Relaxed structures: Fm-3m TiN(100) on P63/mmc Os(10-10)

4 cells of TiN(100) on 3 of Os(10-10), with [001] along [0001]; the film is strained by +1.9% and −3.3% in the plane and +0.5% along its normal. The learned potential PET-MAD placed the film on the substrate, for up to three pairs of terminations. DFT then relaxed up to 6 Å on each side of the interface, with the rest of the substrate held and the rest of the film rigid, and the same atoms of each slab alone.

The interface (24 N, 30 Os and 24 Ti atoms), relaxed in r2SCAN+rVV10:
78
Lattice="0 4.3148 0 -8.1854 0 0 0 0 38.4" pbc="T T F"
Os -8.181 3.238 7.686
Os -5.453 3.238 7.686
Os -2.724 3.238 7.686
Os -6.818 1.079 8.348
Os -4.09 1.079 8.348
Os -1.361 1.079 8.348
Os -6.82 3.235 9.908
Os -4.091 3.235 9.908
Os -1.363 3.235 9.908
Os -5.456 1.079 10.693
Os -2.728 1.079 10.693
Os 0.001 1.079 10.693
Os -5.457 3.236 12.296
Os -2.728 3.236 12.296
Os 0 3.236 12.296
Os -6.829 1.078 13.091
Os -4.107 1.078 13.082
Os -1.362 1.078 13.062
Os -1.357 3.235 14.619
Os -6.813 3.235 14.703
Os -4.128 3.235 14.659
Os -2.76 1.077 15.372
Os -8.18 1.077 15.466
Os -5.455 1.077 15.514
Os -5.478 3.233 17.045
Os -2.728 3.235 16.955
Os -0.003 3.234 17.001
Os -1.429 1.077 17.633
Os -4.064 1.076 17.785
Os -6.89 1.077 17.885
Ti -3.07 3.224 19.558
Ti -7.161 3.226 19.698
N -7.167 1.067 20.028
N -3.116 1.068 20.015
Ti -5.142 1.067 20.12
Ti -1.018 1.067 20.063
N -5.136 3.226 20.226
N -1.047 3.226 20.206
Ti -7.2 1.067 22.236
N -5.149 1.067 22.209
Ti -3.101 1.067 22.215
N -1.059 1.067 22.193
N -7.198 3.224 22.198
Ti -5.141 3.224 22.21
N -3.103 3.224 22.232
Ti -1.064 3.224 22.174
Ti -5.155 1.067 24.337
Ti -1.061 1.066 24.339
N -7.198 1.066 24.358
N -3.106 1.066 24.357
Ti -7.204 3.223 24.352
N -5.153 3.224 24.37
Ti -3.1 3.223 24.366
N -1.06 3.224 24.365
Ti -7.199 1.067 26.5
N -5.152 1.066 26.468
Ti -3.107 1.067 26.5
N -1.06 1.066 26.468
N -7.199 3.224 26.468
Ti -5.153 3.225 26.5
N -3.106 3.224 26.468
Ti -1.06 3.225 26.5
N -7.2 1.065 28.605
Ti -5.155 1.065 28.584
N -3.107 1.065 28.605
Ti -1.062 1.065 28.584
Ti -7.201 3.222 28.584
N -5.154 3.222 28.605
Ti -3.109 3.222 28.584
N -1.061 3.222 28.605
Ti -7.2 1.063 30.594
Ti -3.107 1.063 30.594
Ti -5.153 3.221 30.594
Ti -1.061 3.221 30.594
N -5.153 1.067 30.789
N -1.06 1.067 30.789
N -7.199 3.225 30.789
N -3.106 3.225 30.789

The strained slab of Fm-3m TiN(100) alone (24 N and 24 Ti atoms), relaxed in r2SCAN+rVV10:
48
Lattice="0 4.3148 0 -8.1854 0 0 0 0 24" pbc="T T F"
N -7.26 1.062 6.648
N -3.167 1.062 6.648
N -5.214 3.22 6.648
N -1.121 3.22 6.648
Ti -5.214 1.062 6.819
Ti -1.121 1.062 6.819
Ti -7.26 3.22 6.819
Ti -3.167 3.22 6.819
N -5.213 1.063 8.807
N -1.121 1.063 8.807
N -7.26 3.22 8.807
N -3.167 3.22 8.807
Ti -7.26 1.063 8.854
Ti -3.167 1.063 8.854
Ti -5.214 3.22 8.854
Ti -1.121 3.22 8.854
Ti -5.213 1.063 10.907
Ti -1.121 1.062 10.907
Ti -7.26 3.22 10.907
Ti -3.167 3.22 10.907
N -7.26 1.063 10.967
N -3.167 1.063 10.967
N -5.213 3.22 10.967
N -1.121 3.22 10.967
N -5.213 1.063 13.046
N -1.12 1.063 13.046
N -7.26 3.22 13.046
N -3.167 3.22 13.046
Ti -7.26 1.064 13.079
Ti -3.167 1.064 13.079
Ti -5.214 3.221 13.079
Ti -1.121 3.221 13.079
N -7.261 1.061 15.184
Ti -5.216 1.061 15.162
N -3.168 1.061 15.184
Ti -1.123 1.061 15.162
Ti -7.262 3.219 15.162
N -5.214 3.219 15.184
Ti -3.169 3.219 15.162
N -1.122 3.219 15.184
Ti -7.26 1.06 17.173
Ti -3.168 1.06 17.173
Ti -5.214 3.218 17.173
Ti -1.121 3.218 17.173
N -5.213 1.064 17.367
N -1.121 1.064 17.367
N -7.26 3.222 17.367
N -3.167 3.222 17.367
